Relaxed structures: I4/mmm In(101) on Pm-3m CuAu3(111)

3 cells of In(101) on 1 of CuAu3(111), with [13-1] along [10-1]; the film is strained by −1.3% and −1.9% in the plane and +2.8% along its normal. The learned potential PET-MAD placed the film on the substrate, for up to three pairs of terminations. DFT then relaxed up to 6 Å on each side of the interface, with the rest of the substrate held and the rest of the film rigid, and the same atoms of each slab alone.

The interface (15 Au, 5 Cu and 15 In atoms), relaxed in r2SCAN+rVV10:
35
Lattice="5.6551 0 0 -2.8276 4.8975 0 0 0 35.84" pbc="T T F"
Au 1.398 0.812 6.516
Au 4.26 0.805 6.515
Au 2.833 3.287 6.516
Cu 0.002 3.27 6.694
Au 2.827 0.01 8.895
Cu 5.649 0.004 8.868
Au 1.422 2.447 8.894
Au 4.235 2.446 8.895
Au 0 1.633 11.194
Cu 2.827 1.633 11.194
Au -1.414 4.081 11.194
Au 1.414 4.081 11.194
Au 1.413 0.85 13.481
Au 4.234 0.81 13.489
Cu 0.007 3.267 13.487
Au 2.856 3.267 13.496
Cu 0.024 0.01 15.721
Au 1.464 2.512 15.848
Au -0.049 4.872 15.805
Au -1.351 2.395 15.856
In 0.147 1.618 18.202
In 2.957 3.397 18.178
In 2.981 0.065 18.551
In -1.661 3.29 21.138
In 1.168 1.688 21.161
In 4.028 0.039 21.428
In 0.2 0.082 24.048
In 3.027 1.714 24.048
In 0.2 3.347 24.048
In 2.097 0.056 26.749
In -0.73 1.688 26.749
In 2.097 3.321 26.749
In 3.995 0.058 29.493
In 1.167 1.691 29.493
In -1.66 3.323 29.493

The slab of Pm-3m CuAu3(111) alone (15 Au and 5 Cu atoms), relaxed in r2SCAN+rVV10:
20
Lattice="5.6551 0 0 -2.8276 4.8975 0 0 0 22.4" pbc="T T F"
Au 1.398 0.812 6.521
Au 4.26 0.805 6.52
Au 2.833 3.287 6.521
Cu 0.002 3.27 6.699
Au 2.827 0.01 8.9
Cu 5.649 0.004 8.873
Au 1.422 2.447 8.899
Au 4.235 2.446 8.9
Au 0 1.633 11.199
Cu 2.827 1.633 11.199
Au -1.414 4.081 11.199
Au 1.414 4.081 11.199
Au 1.416 0.82 13.49
Au 4.231 0.82 13.484
Cu -0.006 3.267 13.508
Au 2.824 3.258 13.49
Cu -2.822 4.892 15.666
Au -1.387 2.455 15.827
Au 1.399 2.455 15.829
Au 0.005 4.867 15.827

The strained slab of I4/mmm In(101) alone (15 In atoms), relaxed in r2SCAN+rVV10:
15
Lattice="5.6551 0 0 -2.8276 4.8975 0 0 0 24" pbc="T T F"
In 2.126 0.054 6.378
In -0.703 1.686 6.378
In 2.126 3.318 6.374
In 4.008 0.018 9.196
In 1.181 1.652 9.196
In -1.648 3.284 9.197
In 0.252 0.083 12
In 3.079 1.716 12
In 0.252 3.348 12
In 2.149 0.058 14.7
In -0.678 1.69 14.7
In 2.149 3.323 14.7
In 4.047 0.06 17.445
In 1.22 1.692 17.445
In -1.608 3.325 17.445
